Relaxed structures: Pm-3m ScAl3(100) on I-42d ZnSnSb2(100)

10 cells of ScAl3(100) on 2 of ZnSnSb2(100), with [03-1] along [010]; the film is strained by −2.2% and −2.5% in the plane and +1.6% along its normal. The learned potential PET-MAD placed the film on the substrate, for up to three pairs of terminations. DFT then relaxed up to 6 Å on each side of the interface, with the rest of the substrate held and the rest of the film rigid, and the same atoms of each slab alone.

The interface (90 Al, 56 Sb, 30 Sc, 28 Sn and 28 Zn atoms), relaxed in r2SCAN+rVV10:
232
Lattice="12.5743 0 0 0 12.6159 0 0 0 48" pbc="T T F"
Sb 1.197 2.341 7.354
Sb 7.485 2.341 7.354
Sb 5.503 4.49 7.395
Sb 11.79 4.49 7.395
Sn 3.279 3.416 9.029
Sn 9.566 3.416 9.029
Sn 0.525 6.521 9.099
Sn 6.812 6.521 9.099
Zn 0.417 0.639 9.185
Zn 6.704 0.639 9.185
Zn 2.335 8.564 9.479
Zn 8.622 8.564 9.479
Sb 1.504 11.023 10.269
Sb 7.791 11.023 10.269
Sb 4.619 7.722 10.522
Sb 10.906 7.722 10.522
Sb 4.748 1.572 10.603
Sb 11.035 1.572 10.603
Sb 1.657 4.729 10.939
Sb 7.944 4.729 10.939
Zn 6.251 3.111 12.141
Zn 12.538 3.111 12.141
Sn 6.218 9.465 12.097
Sn 12.505 9.465 12.097
Sn 3.087 12.535 12.138
Sn 9.374 12.535 12.138
Zn 3.195 6.328 12.226
Zn 9.482 6.328 12.226
Sb 4.715 4.731 13.557
Sb 11.002 4.731 13.557
Sb 1.404 1.577 13.726
Sb 7.691 1.577 13.726
Sb 1.74 7.885 13.726
Sb 8.027 7.885 13.726
Sb 4.715 11.039 13.894
Sb 11.002 11.039 13.894
Zn 0 0 15.297
Zn 6.287 0 15.297
Sn 3.144 3.154 15.297
Sn 9.431 3.154 15.297
Sn 0 6.308 15.297
Sn 6.287 6.308 15.297
Zn 3.144 9.462 15.297
Zn 9.431 9.462 15.297
Sb 1.572 11.039 16.701
Sb 7.859 11.039 16.701
Sb 4.884 1.577 16.869
Sb 11.171 1.577 16.869
Sb 4.547 7.885 16.869
Sb 10.834 7.885 16.869
Sb 1.572 4.731 17.037
Sb 7.859 4.731 17.037
Sn 3.144 0 18.441
Sn 9.431 0 18.441
Zn 0 3.154 18.441
Zn 6.287 3.154 18.441
Zn 3.144 6.308 18.441
Zn 9.431 6.308 18.441
Sn 0 9.462 18.441
Sn 6.287 9.462 18.441
Sb 4.715 4.731 19.845
Sb 11.002 4.731 19.845
Sb 1.404 1.577 20.013
Sb 7.691 1.577 20.013
Sb 1.74 7.885 20.013
Sb 8.027 7.885 20.013
Sb 4.715 11.039 20.181
Sb 11.002 11.039 20.181
Zn 0 0 21.585
Zn 6.287 0 21.585
Sn 3.144 3.154 21.585
Sn 9.431 3.154 21.585
Sn 0 6.308 21.585
Sn 6.287 6.308 21.585
Zn 3.144 9.462 21.585
Zn 9.431 9.462 21.585
Sb 1.572 11.039 22.988
Sb 7.859 11.039 22.988
Sb 4.884 1.577 23.156
Sb 11.171 1.577 23.156
Sb 4.547 7.885 23.156
Sb 10.834 7.885 23.156
Sb 1.572 4.731 23.325
Sb 7.859 4.731 23.325
Sn 0.014 9.463 24.642
Zn 12.558 3.109 24.723
Zn 3.285 6.168 24.741
Sn 9.5 12.575 24.738
Zn 6.145 3.209 24.768
Zn 9.463 6.382 24.755
Sn 6.28 9.427 24.786
Sn 3.233 12.578 24.756
Sb 10.663 4.424 26.032
Sb 7.386 1.161 26.188
Sb 1.677 7.862 26.192
Sb 1.455 1.534 26.305
Sb 8.502 8.405 26.288
Sb 4.898 4.93 26.427
Sb 11.318 11.196 26.532
Sb 4.655 10.88 26.648
Sn 8.668 3.152 27.746
Sn 11.824 7.968 27.726
Sn 2.773 3.649 27.826
Zn 2.459 9.74 27.869
Zn 1.073 12.053 27.9
Zn 6.941 11.694 27.951
Sn 4.768 7.695 28.073
Sb 12.409 5.066 28.25
Zn 9.473 10.178 28.221
Sb 11.011 1.301 28.337
Sb 8.281 6.362 28.331
Sb 4.822 1.333 28.459
Al 1.567 10.803 30.122
Al 4.111 5.822 30.238
Al 2.835 8.317 30.161
Al 11.587 9.508 30.189
Al 5.401 9.566 30.235
Al 7.869 10.789 30.195
Al 0.37 0.668 30.28
Al 6.746 0.667 30.302
Al 2.746 1.958 30.289
Al 11.671 3.229 30.314
Al 5.406 3.325 30.309
Al 7.917 4.394 30.336
Al 1.674 4.502 30.34
Al 10.376 5.773 30.321
Al 0.343 7.088 30.303
Al 6.574 7.061 30.299
Al 9.124 8.293 30.291
Al 4.083 12.008 30.299
Al 10.357 12.042 30.263
Al 9.177 1.973 30.369
Al 2.21 0.068 32.333
Al 11.035 1.312 32.35
Al 3.488 3.873 32.332
Al 4.721 7.671 32.314
Al 0.966 8.92 32.315
Sc 3.474 10.192 32.344
Al 5.991 11.443 32.309
Sc 12.269 11.399 32.346
Sc 8.511 0.053 32.393
Sc 4.734 1.349 32.389
Sc 0.972 2.603 32.384
Al 7.257 2.595 32.372
Sc 9.789 3.865 32.424
Sc 5.992 5.129 32.376
Al 12.282 5.137 32.36
Sc 2.223 6.411 32.355
Al 8.493 6.399 32.353
Sc 11.014 7.653 32.397
Sc 7.246 8.935 32.392
Al 9.759 10.159 32.379
Al 0.333 0.703 34.431
Al 6.613 0.705 34.438
Al 2.851 1.971 34.434
Al 9.144 1.961 34.442
Al 5.366 3.234 34.44
Al 11.659 3.23 34.444
Al 1.594 4.503 34.433
Al 7.876 4.503 34.438
Al 4.109 5.768 34.433
Al 10.397 5.765 34.444
Al 0.34 7.024 34.431
Al 6.614 7.026 34.431
Al 2.851 8.284 34.423
Al 9.133 8.279 34.444
Al 5.356 9.548 34.436
Al 11.651 9.539 34.434
Al 1.588 10.797 34.416
Al 7.874 10.799 34.443
Al 4.098 12.069 34.43
Al 10.402 12.054 34.439
Al 2.22 0.08 36.498
Sc 8.506 0.079 36.508
Sc 4.734 1.341 36.508
Al 11.022 1.341 36.498
Sc 0.962 2.602 36.508
Al 7.249 2.603 36.498
Al 3.477 3.865 36.498
Sc 9.764 3.864 36.508
Sc 5.992 5.126 36.508
Al 12.279 5.126 36.498
Sc 2.219 6.387 36.508
Al 8.507 6.388 36.498
Al 4.734 7.649 36.498
Sc 11.021 7.649 36.508
Al 0.962 8.911 36.498
Sc 7.249 8.91 36.508
Sc 3.477 10.172 36.508
Al 9.764 10.172 36.498
Al 5.992 11.434 36.498
Sc 12.279 11.434 36.508
Al 0.333 0.707 38.597
Al 6.62 0.704 38.597
Al 2.848 1.966 38.597
Al 9.135 1.969 38.597
Al 5.362 3.23 38.597
Al 11.65 3.227 38.597
Al 1.59 4.492 38.597
Al 7.877 4.489 38.597
Al 4.105 5.751 38.597
Al 10.392 5.754 38.597
Al 0.333 7.012 38.597
Al 6.62 7.015 38.597
Al 2.848 8.277 38.597
Al 9.135 8.274 38.597
Al 5.362 9.535 38.597
Al 11.65 9.538 38.597
Al 1.59 10.797 38.597
Al 7.877 10.8 38.597
Al 4.105 12.061 38.597
Al 10.392 12.058 38.597
Al 2.218 0.074 40.65
Sc 8.504 0.076 40.642
Sc 4.732 1.337 40.642
Al 11.02 1.336 40.65
Sc 0.959 2.599 40.642
Al 7.248 2.598 40.65
Al 3.475 3.859 40.65
Sc 9.761 3.861 40.642
Sc 5.989 5.122 40.642
Al 12.277 5.121 40.65
Sc 2.217 6.384 40.642
Al 8.505 6.382 40.65
Al 4.733 7.644 40.65
Sc 11.019 7.645 40.642
Al 0.96 8.905 40.65
Sc 7.246 8.907 40.642
Sc 3.474 10.169 40.642
Al 9.762 10.167 40.65
Al 5.99 11.429 40.65
Sc 12.276 11.43 40.642

The strained slab of Pm-3m ScAl3(100) alone (90 Al and 30 Sc atoms), relaxed in r2SCAN+rVV10:
120
Lattice="12.5743 0 0 0 12.6159 0 0 0 24" pbc="T T F"
Al 0.352 0.712 6.816
Al 6.639 0.713 6.816
Al 2.867 1.974 6.815
Al 9.154 1.974 6.816
Al 5.381 3.236 6.816
Al 11.669 3.236 6.815
Al 1.609 4.497 6.816
Al 7.896 4.497 6.815
Al 4.124 5.759 6.815
Al 10.411 5.759 6.816
Al 0.352 7.02 6.815
Al 6.639 7.02 6.816
Al 2.866 8.282 6.816
Al 9.154 8.282 6.815
Al 5.382 9.544 6.815
Al 11.669 9.543 6.816
Al 1.609 10.806 6.815
Al 7.896 10.805 6.816
Al 4.124 12.067 6.816
Al 10.411 12.067 6.815
Al 2.238 0.082 8.884
Sc 8.525 0.082 8.931
Sc 4.753 1.343 8.931
Al 11.04 1.343 8.884
Sc 0.981 2.605 8.931
Al 7.268 2.605 8.884
Al 3.496 3.867 8.884
Sc 9.783 3.866 8.931
Sc 6.011 5.128 8.931
Al 12.298 5.128 8.884
Sc 2.238 6.39 8.931
Al 8.525 6.39 8.884
Al 4.753 7.651 8.884
Sc 11.04 7.651 8.931
Al 0.981 8.913 8.884
Sc 7.268 8.912 8.931
Sc 3.496 10.174 8.931
Al 9.783 10.174 8.883
Al 6.011 11.436 8.884
Sc 12.298 11.436 8.931
Al 0.352 0.712 10.984
Al 6.639 0.712 10.984
Al 2.867 1.974 10.984
Al 9.154 1.974 10.984
Al 5.382 3.235 10.984
Al 11.669 3.235 10.984
Al 1.61 4.497 10.984
Al 7.897 4.497 10.984
Al 4.125 5.758 10.984
Al 10.412 5.758 10.984
Al 0.352 7.02 10.984
Al 6.639 7.02 10.984
Al 2.867 8.281 10.984
Al 9.154 8.282 10.984
Al 5.382 9.543 10.984
Al 11.669 9.543 10.984
Al 1.61 10.805 10.984
Al 7.897 10.805 10.984
Al 4.125 12.066 10.984
Al 10.412 12.066 10.984
Al 2.239 0.081 13.054
Sc 8.526 0.081 13.064
Sc 4.753 1.342 13.064
Al 11.041 1.343 13.054
Sc 0.981 2.604 13.064
Al 7.269 2.604 13.054
Al 3.496 3.866 13.054
Sc 9.783 3.865 13.064
Sc 6.011 5.127 13.064
Al 12.299 5.127 13.054
Sc 2.239 6.388 13.064
Al 8.526 6.389 13.054
Al 4.754 7.651 13.054
Sc 11.041 7.65 13.064
Al 0.982 8.912 13.054
Sc 7.268 8.912 13.064
Sc 3.496 10.173 13.064
Al 9.784 10.174 13.054
Al 6.011 11.435 13.054
Sc 12.298 11.435 13.064
Al 0.352 0.708 15.153
Al 6.639 0.705 15.153
Al 2.867 1.967 15.153
Al 9.154 1.97 15.153
Al 5.382 3.232 15.153
Al 11.669 3.229 15.153
Al 1.609 4.493 15.153
Al 7.897 4.49 15.153
Al 4.124 5.752 15.153
Al 10.412 5.755 15.153
Al 0.352 7.013 15.153
Al 6.639 7.016 15.153
Al 2.867 8.278 15.153
Al 9.154 8.275 15.153
Al 5.382 9.537 15.153
Al 11.669 9.54 15.153
Al 1.61 10.798 15.153
Al 7.897 10.801 15.153
Al 4.124 12.063 15.153
Al 10.412 12.06 15.153
Al 2.237 0.076 17.206
Sc 8.523 0.077 17.198
Sc 4.751 1.339 17.198
Al 11.039 1.337 17.206
Sc 0.979 2.6 17.198
Al 7.267 2.599 17.206
Al 3.495 3.86 17.206
Sc 9.781 3.862 17.198
Sc 6.008 5.123 17.198
Al 12.297 5.122 17.206
Sc 2.236 6.385 17.198
Al 8.524 6.384 17.206
Al 4.752 7.645 17.206
Sc 11.038 7.647 17.198
Al 0.98 8.907 17.206
Sc 7.266 8.908 17.198
Sc 3.494 10.17 17.198
Al 9.782 10.168 17.206
Al 6.01 11.43 17.206
Sc 12.296 11.431 17.198

The interface (90 Al, 56 Sb, 30 Sc, 28 Sn and 28 Zn atoms), relaxed in r2SCAN+rVV10:
232
Lattice="12.5743 0 0 0 12.6159 0 0 0 48" pbc="T T F"
Sb 1.197 2.341 7.243
Sb 7.485 2.341 7.243
Sb 5.503 4.49 7.284
Sb 11.79 4.49 7.284
Sn 3.279 3.416 8.918
Sn 9.566 3.416 8.918
Sn 0.525 6.521 8.988
Sn 6.812 6.521 8.988
Zn 0.417 0.639 9.075
Zn 6.704 0.639 9.075
Zn 2.335 8.564 9.368
Zn 8.622 8.564 9.368
Sb 1.504 11.023 10.158
Sb 7.791 11.023 10.158
Sb 4.619 7.722 10.411
Sb 10.906 7.722 10.411
Sb 4.748 1.572 10.493
Sb 11.035 1.572 10.493
Sb 1.657 4.729 10.829
Sb 7.944 4.729 10.829
Zn 6.251 3.111 12.03
Zn 12.538 3.111 12.03
Sn 6.218 9.465 11.986
Sn 12.505 9.465 11.986
Sn 3.087 12.535 12.028
Sn 9.374 12.535 12.028
Zn 3.195 6.328 12.116
Zn 9.482 6.328 12.116
Sb 4.715 4.731 13.447
Sb 11.002 4.731 13.447
Sb 1.404 1.577 13.615
Sb 7.691 1.577 13.615
Sb 1.74 7.885 13.615
Sb 8.027 7.885 13.615
Sb 4.715 11.039 13.783
Sb 11.002 11.039 13.783
Zn 0 0 15.187
Zn 6.287 0 15.187
Sn 3.144 3.154 15.187
Sn 9.431 3.154 15.187
Sn 0 6.308 15.187
Sn 6.287 6.308 15.187
Zn 3.144 9.462 15.187
Zn 9.431 9.462 15.187
Sb 1.572 11.039 16.59
Sb 7.859 11.039 16.59
Sb 4.884 1.577 16.759
Sb 11.171 1.577 16.759
Sb 4.547 7.885 16.759
Sb 10.834 7.885 16.759
Sb 1.572 4.731 16.927
Sb 7.859 4.731 16.927
Sn 3.144 0 18.33
Sn 9.431 0 18.33
Zn 0 3.154 18.33
Zn 6.287 3.154 18.33
Zn 3.144 6.308 18.33
Zn 9.431 6.308 18.33
Sn 0 9.462 18.33
Sn 6.287 9.462 18.33
Sb 4.715 4.731 19.734
Sb 11.002 4.731 19.734
Sb 1.404 1.577 19.902
Sb 7.691 1.577 19.902
Sb 1.74 7.885 19.902
Sb 8.027 7.885 19.902
Sb 4.715 11.039 20.07
Sb 11.002 11.039 20.07
Zn 0 0 21.474
Zn 6.287 0 21.474
Sn 3.144 3.154 21.474
Sn 9.431 3.154 21.474
Sn 0 6.308 21.474
Sn 6.287 6.308 21.474
Zn 3.144 9.462 21.474
Zn 9.431 9.462 21.474
Sb 1.572 11.039 22.878
Sb 7.859 11.039 22.878
Sb 4.884 1.577 23.046
Sb 11.171 1.577 23.046
Sb 4.547 7.885 23.046
Sb 10.834 7.885 23.046
Sb 1.572 4.731 23.214
Sb 7.859 4.731 23.214
Zn 6.371 3.094 24.549
Zn 12.537 3.23 24.591
Zn 3.052 6.339 24.585
Zn 9.32 6.394 24.593
Sn 3.242 12.511 24.594
Sn 9.444 12.545 24.628
Sn 0.045 9.414 24.66
Sn 6.352 9.463 24.661
Sb 4.625 4.584 25.757
Sb 10.974 4.907 25.915
Sb 1.524 1.608 25.983
Sb 7.595 1.412 26.135
Sb 1.676 7.767 26.32
Sb 7.885 7.772 26.379
Sb 10.836 10.813 26.45
Sb 4.831 11.003 26.516
Zn 0.034 12.506 27.286
Sn 9.286 3.245 27.433
Sn 3.731 2.495 27.616
Sn 5.381 6.836 27.561
Zn 3.6 8.953 27.83
Sn 11.928 6.763 27.88
Zn 5.908 0.399 28.049
Zn 9.688 8.866 28.039
Sb 2.071 5.062 28.305
Sb 6.681 4.285 28.405
Sb 2.036 11.233 28.43
Sb 11.68 2.073 28.498
Sc 7.617 7.005 30.078
Sc 5.195 2.112 30.227
Sc 6.396 10.893 30.177
Sc 10.271 12.201 30.155
Sc 1.302 0.795 30.313
Sc 0.04 4.467 30.286
Sc 3.981 5.857 30.314
Sc 11.441 8.31 30.303
Al 5.143 8.402 30.301
Al 7.689 0.752 30.369
Al 2.638 3.319 30.421
Sc 8.969 3.296 30.383
Al 1.391 7.033 30.441
Al 8.925 9.613 30.43
Al 3.902 12.151 30.396
Al 10.156 5.817 30.469
Sc 2.63 9.533 30.524
Al 0.128 10.821 30.494
Al 6.447 4.56 30.927
Al 11.4 2.02 31.014
Al 7.048 8.98 32.338
Al 5.818 0.137 32.387
Al 3.288 1.368 32.391
Al 2 5.207 32.439
Al 12.057 6.439 32.424
Al 5.796 6.553 32.438
Al 9.527 7.706 32.391
Al 4.566 10.248 32.408
Al 10.767 10.218 32.403
Al 8.296 11.489 32.367
Al 12.088 0.031 32.491
Al 9.456 1.327 32.498
Al 7.057 2.585 32.481
Al 0.837 2.701 32.486
Al 4.443 3.895 32.454
Al 10.795 4.015 32.517
Al 8.364 5.234 32.504
Al 3.286 7.69 32.457
Al 0.723 8.954 32.47
Al 2.023 11.499 32.466
Sc 1.396 0.77 34.538
Sc 5.15 2.021 34.528
Al 11.439 2.016 34.523
Al 6.416 4.555 34.511
Sc 3.906 5.818 34.535
Al 1.383 7.073 34.543
Sc 7.672 7.098 34.544
Sc 11.431 8.337 34.53
Sc 2.649 9.596 34.524
Al 8.921 9.599 34.492
Sc 6.418 10.858 34.518
Al 3.906 12.117 34.52
Sc 10.172 12.097 34.548
Al 7.655 0.747 34.556
Al 2.641 3.302 34.561
Sc 8.924 3.283 34.563
Sc 0.123 4.562 34.56
Al 10.183 5.828 34.575
Al 5.157 8.353 34.551
Al 0.135 10.844 34.566
Al 5.783 0.136 36.612
Al 12.073 0.137 36.612
Al 3.271 1.399 36.612
Al 9.555 1.397 36.612
Al 0.753 2.659 36.612
Al 7.043 2.661 36.612
Al 4.525 3.92 36.612
Al 10.816 3.922 36.612
Al 2.014 5.184 36.612
Al 8.298 5.182 36.612
Al 5.786 6.445 36.612
Al 12.07 6.444 36.612
Al 3.268 7.705 36.612
Al 9.558 7.707 36.612
Al 0.756 8.969 36.612
Al 7.04 8.967 36.612
Al 4.529 10.23 36.612
Al 10.812 10.228 36.612
Al 2.01 11.49 36.612
Al 8.301 11.492 36.612
Sc 1.381 0.768 38.664
Al 7.669 0.768 38.724
Sc 5.153 2.029 38.664
Al 11.442 2.03 38.724
Al 2.64 3.291 38.724
Sc 8.926 3.291 38.664
Sc 0.124 4.553 38.664
Al 6.412 4.553 38.724
Sc 3.896 5.814 38.664
Al 10.184 5.814 38.724
Al 1.382 7.076 38.724
Sc 7.668 7.076 38.664
Al 5.154 8.338 38.724
Sc 11.441 8.337 38.664
Sc 2.638 9.599 38.664
Al 8.927 9.599 38.724
Al 0.125 10.861 38.724
Sc 6.411 10.861 38.664
Al 3.897 12.122 38.724
Sc 10.183 12.122 38.664
Al 5.782 0.137 40.81
Al 12.07 0.14 40.811
Al 3.268 1.402 40.811
Al 9.555 1.399 40.81
Al 0.753 2.66 40.81
Al 7.041 2.663 40.811
Al 4.525 3.922 40.81
Al 10.813 3.925 40.811
Al 2.011 5.187 40.811
Al 8.297 5.184 40.81
Al 5.783 6.448 40.811
Al 12.07 6.445 40.81
Al 3.268 7.707 40.81
Al 9.556 7.71 40.811
Al 0.754 8.971 40.811
Al 7.04 8.968 40.81
Al 4.526 10.233 40.811
Al 10.812 10.23 40.81
Al 2.01 11.492 40.81
Al 8.298 11.495 40.811

The strained slab of Pm-3m ScAl3(100) alone (90 Al and 30 Sc atoms), relaxed in r2SCAN+rVV10:
120
Lattice="12.5743 0 0 0 12.6159 0 0 0 24" pbc="T T F"
Sc 1.378 0.748 6.739
Sc 5.15 2.01 6.739
Sc 8.922 3.271 6.739
Sc 0.12 4.533 6.739
Sc 3.893 5.794 6.739
Sc 7.665 7.056 6.739
Sc 11.437 8.317 6.739
Sc 2.635 9.579 6.739
Sc 6.408 10.841 6.739
Sc 10.18 12.102 6.739
Al 7.665 0.748 6.88
Al 11.437 2.009 6.88
Al 2.635 3.271 6.88
Al 6.408 4.533 6.88
Al 10.18 5.794 6.88
Al 1.378 7.056 6.88
Al 5.15 8.317 6.88
Al 8.922 9.579 6.88
Al 0.12 10.841 6.88
Al 3.893 12.102 6.88
Al 5.779 0.117 8.831
Al 12.066 0.117 8.83
Al 3.264 1.379 8.831
Al 9.551 1.379 8.831
Al 0.749 2.64 8.831
Al 7.036 2.64 8.83
Al 4.521 3.902 8.831
Al 10.809 3.902 8.831
Al 2.007 5.163 8.83
Al 8.294 5.163 8.831
Al 5.779 6.425 8.831
Al 12.066 6.425 8.831
Al 3.264 7.686 8.831
Al 9.551 7.687 8.83
Al 0.749 8.948 8.83
Al 7.036 8.948 8.831
Al 4.521 10.21 8.83
Al 10.808 10.21 8.831
Al 2.006 11.471 8.831
Al 8.294 11.471 8.831
Sc 1.378 0.748 10.924
Al 7.665 0.748 10.939
Sc 5.15 2.009 10.924
Al 11.437 2.009 10.939
Al 2.635 3.271 10.939
Sc 8.922 3.271 10.924
Sc 0.121 4.532 10.924
Al 6.407 4.532 10.939
Sc 3.893 5.794 10.924
Al 10.18 5.794 10.939
Al 1.378 7.055 10.939
Sc 7.665 7.056 10.924
Al 5.15 8.317 10.939
Sc 11.437 8.317 10.924
Sc 2.635 9.579 10.924
Al 8.922 9.579 10.939
Al 0.12 10.84 10.939
Sc 6.408 10.84 10.924
Al 3.892 12.102 10.939
Sc 10.18 12.102 10.924
Al 5.777 0.116 13.004
Al 12.068 0.117 13.004
Al 3.265 1.379 13.004
Al 9.549 1.377 13.004
Al 0.747 2.639 13.004
Al 7.038 2.641 13.004
Al 4.52 3.901 13.004
Al 10.81 3.902 13.004
Al 2.008 5.164 13.004
Al 8.292 5.162 13.004
Al 5.78 6.426 13.004
Al 12.064 6.424 13.004
Al 3.262 7.685 13.004
Al 9.553 7.687 13.004
Al 0.751 8.949 13.004
Al 7.034 8.947 13.004
Al 4.523 10.21 13.004
Al 10.807 10.208 13.004
Al 2.005 11.47 13.004
Al 8.295 11.472 13.004
Sc 1.375 0.748 15.056
Al 7.664 0.748 15.116
Sc 5.148 2.01 15.056
Al 11.436 2.01 15.116
Al 2.634 3.271 15.116
Sc 8.92 3.271 15.056
Sc 0.118 4.533 15.056
Al 6.406 4.533 15.116
Sc 3.89 5.794 15.056
Al 10.178 5.794 15.116
Al 1.376 7.056 15.116
Sc 7.662 7.056 15.056
Al 5.149 8.318 15.116
Sc 11.435 8.318 15.056
Sc 2.633 9.579 15.056
Al 8.921 9.579 15.116
Al 0.119 10.841 15.116
Sc 6.405 10.841 15.056
Al 3.891 12.102 15.116
Sc 10.177 12.102 15.056
Al 5.777 0.117 17.202
Al 12.065 0.12 17.203
Al 3.263 1.382 17.203
Al 9.549 1.379 17.202
Al 0.747 2.64 17.202
Al 7.035 2.643 17.203
Al 4.519 3.902 17.202
Al 10.807 3.905 17.203
Al 2.005 5.167 17.203
Al 8.292 5.164 17.202
Al 5.778 6.428 17.203
Al 12.064 6.425 17.202
Al 3.262 7.687 17.202
Al 9.55 7.69 17.203
Al 7.034 8.948 17.202
Al 0.748 8.951 17.203
Al 4.52 10.213 17.203
Al 10.807 10.21 17.202
Al 2.004 11.472 17.202
Al 8.293 11.475 17.203
